Relaxed surfaces of HgCd4Te5 (I-4)

Miller indices refer to the conventional cell with roughly a = 10.4 Å, c = 6.5 Å. A slab's termination, or an adsorbate's site, needn't be the most stable one. Unless it was free, the lattice is the bulk crystal's, which may come from another functional.

A (132) slab (20 Cd, 5 Hg and 25 Te atoms), relaxed in r2SCAN with the first 10 atoms held:
50
Lattice="8.0345 0 0 -2.6761 18.9382 0 0 0 23.6702" pbc="T T F"
Cd 4.017 -0.001 11.834
Te 6.692 0.949 11.841
Cd 6.695 3.787 11.833
Te 1.336 4.738 11.829
Cd 1.341 7.577 11.836
Te 4.019 8.515 11.835
Hg 4.019 11.363 11.835
Te -1.33 12.313 11.834
Cd -1.336 15.152 11.836
Te 1.341 16.098 11.835
Te 6.775 0.89 6.966
Te 1.444 4.653 7.01
Te 4.128 8.462 7.007
Te -1.238 12.241 7.004
Te 1.45 16.021 7.002
Cd 7.062 3.533 7.784
Hg 1.736 7.3 7.796
Cd 4.392 11.11 7.801
Cd -0.959 14.89 7.79
Cd 1.699 18.671 7.779
Hg 7.923 0.071 9.387
Cd 2.626 3.81 9.428
Cd 5.306 7.619 9.422
Cd -0.058 11.4 9.416
Cd 2.634 15.202 9.424
Te 2.63 0.965 9.55
Te 2.628 12.35 9.548
Te 5.313 4.766 9.55
Te -0.036 8.551 9.554
Te 5.324 16.134 9.551
Te 2.64 0.989 14.114
Te 5.306 4.759 14.115
Te -0.039 8.546 14.124
Te 2.626 12.349 14.124
Te 5.324 16.126 14.119
Cd 5.302 7.606 14.248
Cd -0.061 11.398 14.245
Cd 2.629 15.2 14.246
Cd 7.993 0.037 14.252
Hg 2.569 3.864 14.287
Cd 7.05 3.525 15.887
Cd 1.714 7.322 15.896
Cd 4.383 11.096 15.867
Hg -0.941 14.874 15.881
Cd 1.716 18.687 15.873
Te 6.802 0.875 16.664
Te 1.415 4.678 16.706
Te 4.127 8.45 16.664
Te -1.245 12.228 16.663
Te 1.451 16.038 16.665

A (210) slab (20 Cd, 5 Hg and 25 Te atoms), relaxed in r2SCAN:
50
Lattice="6.5614 0 0 0 23.1927 0 0 0 23.6699" pbc="T T F"
Te 4.93 -0.001 6.974
Te 4.965 4.621 7.002
Te 4.962 9.284 6.99
Te 4.962 13.923 6.998
Te 4.963 18.556 7.007
Cd 3.63 2.321 7.794
Hg 3.678 6.953 7.78
Cd 3.657 11.603 7.783
Cd 3.653 16.238 7.79
Cd 3.639 20.864 7.788
Hg 6.327 0 9.401
Cd 6.405 4.627 9.425
Cd 6.414 9.273 9.405
Cd 6.402 13.92 9.417
Cd 6.41 18.562 9.423
Te 1.501 6.95 9.529
Te 1.501 11.599 9.534
Te 1.498 16.238 9.543
Te 1.493 2.304 9.561
Te 1.495 20.888 9.551
Te 4.836 4.639 11.835
Cd 3.17 6.956 11.819
Te 4.832 9.276 11.807
Cd 3.166 11.592 11.83
Te 4.846 13.901 11.834
Hg 3.197 16.235 11.835
Te 4.846 18.569 11.836
Cd 3.166 20.878 11.84
Te 4.832 0.002 11.863
Cd 3.17 2.321 11.85
Te 1.501 2.327 14.141
Te 1.493 6.973 14.109
Te 1.495 11.582 14.119
Te 1.498 16.232 14.127
Te 1.501 20.871 14.136
Cd 6.405 4.65 14.245
Cd 6.41 13.907 14.246
Cd 6.414 0.005 14.265
Hg 6.327 9.277 14.269
Cd 6.402 18.55 14.252
Hg 3.678 2.324 15.89
Cd 3.63 6.956 15.876
Cd 3.639 11.606 15.882
Cd 3.653 16.231 15.88
Cd 3.657 20.867 15.887
Te 4.965 4.656 16.668
Te 4.93 9.278 16.696
Te 4.963 13.914 16.663
Te 4.962 18.547 16.671
Te 4.962 23.186 16.68

A (121) slab (12 Cd, 3 Hg and 15 Te atoms), relaxed in r2SCAN with the first 10 atoms held:
30
Lattice="8.0345 0 0 -4.0157 11.5977 0 0 0 25.1731" pbc="T T F"
Te 2.679 11.125 10.978
Cd 0.001 10.206 11.167
Te -0.003 7.423 11.727
Cd 5.356 6.492 11.921
Te 5.352 3.713 12.497
Cd 2.677 2.781 12.679
Te 2.678 -0.001 13.249
Cd 4.019 10.67 13.439
Te 4.025 7.888 14.005
Hg 1.34 6.958 14.195
Te 0.055 6.639 6.976
Te 5.4 2.661 7.781
Cd 5.908 5.406 7.92
Te -1.105 10.591 8.588
Cd 3.006 1.748 8.856
Cd 1.202 6.191 9.373
Te 4.001 6.901 9.475
Cd 4.531 9.635 9.478
Hg 6.701 2.327 10.199
Te 1.301 3.387 10.305
Te 1.339 4.122 14.814
Cd 6.613 3.361 14.971
Te 6.439 0.474 15.357
Cd -0.259 10.793 15.758
Cd -2.251 6.982 15.958
Te 0.177 8.173 16.527
Cd 3.192 3.335 16.709
Hg 0.511 0.59 16.939
Te 5.571 4.558 17.312
Te 2.894 0.838 18.02

A (310) slab (32 Cd, 8 Hg and 40 Te atoms), relaxed in r2SCAN with the first 30 atoms held:
80
Lattice="13.1228 0 0 3.2807 16.3997 0 0 0 27.4998" pbc="T T F"
Te 1.636 2.951 11.448
Te 8.198 2.951 11.448
Cd 6.564 0.656 11.782
Cd 13.125 0.656 11.782
Te 4.921 14.76 12.11
Te 11.482 14.76 12.11
Cd 3.283 12.464 12.438
Cd 9.844 12.464 12.438
Te 4.917 10.168 12.772
Te 11.478 10.168 12.772
Cd 3.279 7.872 13.094
Cd 9.84 7.872 13.094
Te 4.925 5.582 13.421
Te 11.486 5.582 13.421
Hg 3.281 3.28 13.75
Hg 9.842 3.28 13.75
Te 4.925 0.978 14.078
Te 11.486 0.978 14.078
Cd 6.559 15.087 14.406
Cd 13.121 15.087 14.406
Te 8.198 12.791 14.727
Te 14.759 12.791 14.727
Cd 6.564 10.496 15.062
Cd 13.125 10.496 15.062
Te 1.64 8.2 15.39
Te 8.202 8.2 15.39
Cd 6.564 5.904 15.718
Cd 13.125 5.904 15.718
Te 1.636 3.609 16.052
Te 8.198 3.609 16.052
Te 11.477 14.193 7.21
Te 5.178 13.988 7.425
Te 11.64 9.501 7.929
Te 5.091 9.427 7.965
Cd 10.384 11.978 8.282
Hg 3.285 15.581 8.301
Cd 3.771 11.777 8.505
Te 5.074 4.918 8.645
Te 11.773 5.069 8.572
Cd 3.739 7.295 9.133
Cd 10.315 7.397 9.108
Te 5.179 0.333 9.328
Cd 10.273 3.117 9.645
Cd 12.729 14.378 9.584
Te 11.203 0.4 9.662
Cd 3.844 2.689 9.743
Cd 6.725 14.601 9.856
Te 8.224 12.159 10.133
Te 14.72 12.256 10.163
Hg 12.984 9.961 10.332
Hg 6.487 9.918 10.368
Te 1.589 7.633 10.845
Te 8.162 7.568 10.838
Cd 6.505 5.252 11.041
Cd 13.13 5.282 11.074
Cd 13.122 1.29 16.424
Cd 6.514 1.297 16.458
Te 4.875 15.356 16.656
Te 11.44 15.365 16.662
Hg 3.208 12.996 17.124
Hg 9.706 13.043 17.172
Te 11.428 10.723 17.327
Te 4.962 10.785 17.381
Cd 3.445 8.353 17.643
Cd 3.85 3.867 17.753
Te 11.19 6.16 17.831
Cd 10.268 3.442 17.859
Cd 9.445 8.6 17.914
Te 5.182 6.224 18.17
Cd 13.59 15.563 18.383
Cd 7.031 15.668 18.376
Te 11.767 1.485 18.932
Te 5.086 1.648 18.851
Cd 13.602 11.13 18.998
Hg 13.124 7.35 19.2
Cd 7.133 11.04 19.227
Te 8.345 13.538 19.553
Te 14.953 13.46 19.552
Te 1.897 8.933 20.082
Te 8.209 8.813 20.293
